Relaxed structures: Pm-3m NiAl(110) on R-3c TeO3(12-32)

5 cells of NiAl(110) on 1 of TeO3(12-32), with [1-1-2] along [2-201]; the film is strained by +3.9% and −3.6% in the plane and +0.6% along its normal. The learned potential PET-MAD placed the film on the substrate, for up to three pairs of terminations. DFT then relaxed up to 6 Å on each side of the interface, with the rest of the substrate held and the rest of the film rigid, and the same atoms of each slab alone.

The interface (30 Al, 30 Ni, 72 O and 24 Te atoms), relaxed in r2SCAN+rVV10:
156
Lattice="7.1196 0 0 2.9277 8.1217 0 0 0 44.8" pbc="T T F"
O 3.658 5.203 6.573
O 8.131 5.152 7.458
O 5.44 1.128 8.011
Te 2.784 5.387 8.141
Te 6.191 5.373 8.149
O 6.523 7.26 8.281
O 4.261 1.736 8.368
O 1.329 0.481 8.877
O 9.203 6.935 9.023
O 4.449 5.697 9.07
O 2.383 3.972 9.391
Te 3.166 0.474 9.656
Te 6.64 0.577 9.681
O 7.025 2.445 9.937
O 6.898 5.045 9.914
O 4.91 0.542 10.521
O 4.716 3.448 10.572
O 2.541 1.839 10.872
O 5.66 7.285 10.983
Te 2.933 3.689 11.237
Te 6.484 3.732 11.266
O 0.205 0.088 11.405
O 3.262 5.564 11.514
O 8.274 3.904 11.922
O 8.05 6.633 12.129
O 5.856 5.059 12.484
O 6.119 2.365 12.556
Te 2.714 6.911 12.791
Te 6.275 6.914 12.798
O 3.504 3.303 13.026
O 3.715 0.634 13.148
O 4.497 7.121 13.463
O 1.358 1.783 13.706
O 6.333 0.148 14.021
O 2.352 5.601 14.142
Te 3.138 1.989 14.361
Te 6.698 1.989 14.361
O 6.853 6.5 14.579
O 7.064 3.83 14.7
O 4.918 2.196 15.015
O 4.708 4.979 15.258
O 2.562 3.345 15.573
O 2.773 0.675 15.695
Te 2.928 5.186 15.913
Te 6.487 5.186 15.913
O 7.274 1.574 16.131
O 3.293 7.027 16.253
O 8.267 5.392 16.568
O 5.129 0.054 16.81
O 5.911 6.541 17.126
O 6.122 3.872 17.247
Te 3.349 0.261 17.465
Te 6.909 0.261 17.465
O 3.504 4.771 17.683
O 3.715 2.102 17.805
O 1.569 0.467 18.12
O 1.359 3.251 18.363
O 6.333 1.616 18.678
O 9.471 7.069 18.799
Te 3.138 3.457 19.018
Te 6.698 3.457 19.018
O 6.853 7.967 19.236
O 7.064 5.298 19.357
O 4.918 3.664 19.672
O 4.708 6.447 19.915
O 2.562 4.812 20.23
O 2.794 2.169 20.426
Te 2.926 6.66 20.55
Te 6.487 6.654 20.58
O 7.235 3.049 20.811
O 0.368 0.385 20.936
O 8.277 6.831 21.265
O 5.129 1.388 21.575
O 5.91 8.002 21.824
O 6.082 5.382 21.986
Te 6.875 1.739 22.127
Te 3.388 1.717 22.178
O 3.536 6.294 22.375
O 3.862 3.55 22.598
O 1.566 1.983 22.736
O 8.557 4.48 22.791
O 6.427 3.104 23.396
Te 3.081 4.973 23.619
O 6.926 0.599 23.683
Te 6.918 4.981 23.663
O 3.41 1.247 24.045
O 7.611 6.558 24.2
Te 1.438 1.135 24.746
O 5.261 4.896 24.711
O 4.547 7.425 25.096
O 7.545 4.195 25.579
Al 5.874 4.314 26.288
O 2.836 5.739 26.736
Al 4.092 7.049 26.783
Te 7.14 7.815 26.805
O 5.419 2.64 26.92
O 2.453 2.984 27.029
Al 8.644 4.5 26.973
O 0.533 0.607 27.054
Al 6.184 1.131 27.933
Al 3.9 2.748 28.016
Ni 6.323 5.965 28.076
Ni 8.833 6.552 28.315
Ni 1.381 1.936 28.36
Ni 4.017 5.267 28.361
Ni 6.341 3.598 28.498
Ni 7.17 0.198 30.093
Ni 4.934 1.832 30.111
Ni 2.652 3.394 30.109
Ni 7.524 5.031 30.101
Al 7.624 7.486 30.059
Al 2.489 0.968 30.158
Ni 5.196 6.702 30.172
Al 7.363 2.593 30.291
Al 5.032 4.28 30.262
Al 2.784 5.869 30.282
Ni 3.611 0.158 32.147
Al 6.023 0.948 32.173
Ni 1.347 1.762 32.241
Al 3.749 2.587 32.187
Ni 6.162 3.396 32.246
Al 8.601 4.212 32.194
Al 6.348 5.844 32.169
Ni 8.726 6.64 32.229
Al 4.08 7.461 32.192
Ni 3.884 5.006 32.268
Ni 7.139 0.149 34.244
Al 2.448 0.962 34.234
Ni 4.877 1.774 34.244
Al 7.306 2.587 34.234
Ni 2.615 3.398 34.244
Al 5.043 4.211 34.234
Ni 7.472 5.022 34.244
Al 2.781 5.835 34.234
Ni 5.21 6.647 34.244
Al 7.638 7.46 34.234
Ni 3.581 0.153 36.232
Ni 1.319 1.778 36.232
Ni 6.176 3.402 36.232
Ni 3.914 5.027 36.232
Ni 8.771 6.651 36.232
Al 6.01 0.966 36.282
Al 3.748 2.59 36.282
Al 8.605 4.215 36.282
Al 6.343 5.839 36.282
Al 4.081 7.463 36.282
Ni 7.146 0.16 38.228
Ni 4.884 1.784 38.228
Ni 2.621 3.409 38.228
Ni 7.479 5.033 38.228
Ni 5.216 6.657 38.228
Al 2.453 0.973 38.353
Al 7.31 2.597 38.353
Al 5.048 4.221 38.353
Al 2.785 5.846 38.353
Al 7.643 7.47 38.353

The slab of R-3c TeO3(12-32) alone (72 O and 24 Te atoms), relaxed in r2SCAN+rVV10:
96
Lattice="7.1196 0 0 2.9277 8.1217 0 0 0 33.6" pbc="T T F"
O 3.658 5.203 6.688
O 8.131 5.152 7.573
O 5.44 1.128 8.126
Te 2.784 5.387 8.256
Te 6.191 5.373 8.264
O 6.523 7.26 8.397
O 4.261 1.736 8.484
O 1.329 0.481 8.992
O 9.203 6.935 9.139
O 4.449 5.697 9.185
O 2.383 3.972 9.507
Te 3.166 0.474 9.771
Te 6.64 0.577 9.796
O 6.898 5.045 10.029
O 7.025 2.445 10.052
O 4.91 0.542 10.636
O 4.716 3.448 10.687
O 2.541 1.839 10.987
O 5.66 7.285 11.098
Te 2.933 3.689 11.352
Te 6.484 3.732 11.381
O 0.205 0.088 11.52
O 3.262 5.564 11.629
O 8.274 3.904 12.038
O 8.05 6.633 12.244
O 5.856 5.059 12.599
O 6.119 2.365 12.671
Te 2.714 6.911 12.906
Te 6.275 6.914 12.913
O 3.504 3.303 13.142
O 3.715 0.634 13.263
O 4.497 7.121 13.578
O 1.358 1.783 13.821
O 6.333 0.148 14.136
O 2.352 5.601 14.257
Te 3.138 1.989 14.476
Te 6.698 1.989 14.476
O 6.853 6.5 14.694
O 7.064 3.83 14.815
O 4.918 2.196 15.13
O 4.708 4.979 15.373
O 2.562 3.345 15.688
O 2.773 0.675 15.81
Te 2.928 5.186 16.028
Te 6.487 5.186 16.028
O 7.274 1.574 16.246
O 3.293 7.027 16.368
O 8.267 5.392 16.683
O 5.129 0.054 16.926
O 5.911 6.541 17.241
O 6.122 3.872 17.362
Te 3.349 0.261 17.581
Te 6.909 0.261 17.581
O 3.504 4.771 17.799
O 3.715 2.102 17.92
O 1.569 0.467 18.235
O 1.359 3.251 18.478
O 6.333 1.616 18.793
O 9.471 7.069 18.915
Te 3.138 3.457 19.133
Te 6.698 3.457 19.133
O 6.853 7.967 19.351
O 7.064 5.298 19.473
O 4.918 3.664 19.788
O 4.708 6.447 20.03
O 2.562 4.812 20.346
O 2.762 2.148 20.475
Te 2.931 6.649 20.697
Te 6.487 6.656 20.702
O 7.257 3.058 20.916
O 0.391 0.375 21.007
O 8.272 6.926 21.327
O 5.113 1.549 21.581
O 5.947 8.013 21.945
O 6.081 5.367 22.071
Te 6.9 1.706 22.223
Te 3.337 1.755 22.258
O 3.531 6.262 22.488
O 3.703 3.594 22.62
O 1.549 1.973 22.878
O 8.478 4.912 22.949
O 6.381 3.012 23.515
O 6.509 0.415 23.57
Te 6.757 4.871 23.8
Te 3.095 4.966 23.833
O 3.866 1.462 24.082
O 7.106 6.643 24.41
O 4.76 7.851 24.408
O 4.941 4.955 24.581
O 1.991 3.716 25.117
O 2.687 6.321 25.166
Te 3.487 0.046 25.334
Te 0.083 0.075 25.333
O 7.923 4.336 25.471
O 5.254 0.274 25.975
O 2.629 0.273 26.89

The strained slab of Pm-3m NiAl(110) alone (30 Al and 30 Ni atoms), relaxed in r2SCAN+rVV10:
60
Lattice="7.1196 0 0 2.9277 8.1217 0 0 0 24" pbc="T T F"
Al 5.946 0.98 6.825
Al 3.684 2.605 6.825
Al 8.541 4.229 6.825
Al 6.279 5.853 6.825
Al 4.016 7.478 6.825
Ni 3.517 0.168 7.013
Ni 1.255 1.792 7.013
Ni 6.112 3.417 7.013
Ni 3.85 5.041 7.013
Ni 8.707 6.665 7.013
Ni 7.076 0.167 8.944
Ni 4.814 1.792 8.944
Ni 2.552 3.416 8.944
Ni 7.409 5.04 8.944
Ni 5.147 6.665 8.944
Al 2.385 0.979 8.951
Al 7.243 2.604 8.951
Al 4.98 4.228 8.951
Al 2.718 5.852 8.951
Al 7.575 7.477 8.951
Ni 3.516 0.166 10.982
Al 5.944 0.978 10.987
Ni 1.253 1.79 10.982
Al 3.682 2.603 10.987
Ni 6.111 3.415 10.982
Al 8.54 4.227 10.987
Ni 3.848 5.039 10.982
Al 6.277 5.851 10.987
Ni 8.706 6.663 10.982
Al 4.015 7.476 10.987
Ni 7.075 0.165 13.021
Al 2.384 0.978 13.012
Ni 4.813 1.789 13.021
Al 7.241 2.602 13.012
Ni 2.55 3.413 13.021
Al 4.979 4.226 13.012
Ni 7.408 5.037 13.021
Al 2.717 5.851 13.012
Ni 5.146 6.662 13.021
Al 7.574 7.475 13.012
Ni 3.517 0.169 15.01
Ni 1.255 1.793 15.01
Ni 6.112 3.417 15.01
Ni 3.85 5.042 15.01
Ni 8.707 6.666 15.01
Al 5.946 0.981 15.06
Al 3.683 2.606 15.06
Al 8.541 4.23 15.06
Al 6.279 5.854 15.06
Al 4.016 7.479 15.06
Ni 7.082 0.175 17.005
Ni 4.819 1.799 17.005
Ni 2.557 3.424 17.005
Ni 7.414 5.048 17.005
Ni 5.152 6.672 17.005
Al 2.388 0.988 17.13
Al 7.245 2.612 17.13
Al 4.983 4.237 17.13
Al 2.721 5.861 17.13
Al 7.578 7.486 17.13
